Relaxed surfaces of CuRhO2 (R-3m)

Miller indices refer to the conventional cell with roughly a = 3.1 Å, c = 17.2 Å. A slab's termination, or an adsorbate's site, needn't be the most stable one. Unless it was free, the lattice is the bulk crystal's, which may come from another functional.

A (0001) slab (6 Cu, 12 O and 6 Rh atoms), relaxed in r2SCAN+U with the first 8 atoms held:
24
Lattice="3.0801 0 0 0 5.3348 0 0 0 29.6332" pbc="T T F"
O 0 1.778 12.883
O 1.54 4.446 12.883
Rh 0 0 13.893
Rh 1.54 2.667 13.893
O 1.54 0.889 14.903
O 0 3.557 14.903
Cu 1.54 0.889 16.75
Cu 0 3.557 16.75
O 0 0.013 7.276
O 1.54 2.68 7.276
Rh 1.54 0.901 8.169
Rh 0 3.568 8.169
O 0 1.789 9.191
O 1.54 4.457 9.191
Cu 0 1.784 11.036
Cu 1.54 4.453 11.036
O 1.54 0.884 18.596
O 0 3.559 18.596
Rh 0 1.775 19.611
Rh 1.54 4.444 19.611
O 0 0.013 20.615
O 1.54 2.654 20.621
Cu 1.54 3.114 22.5
Cu 0 4.959 22.508
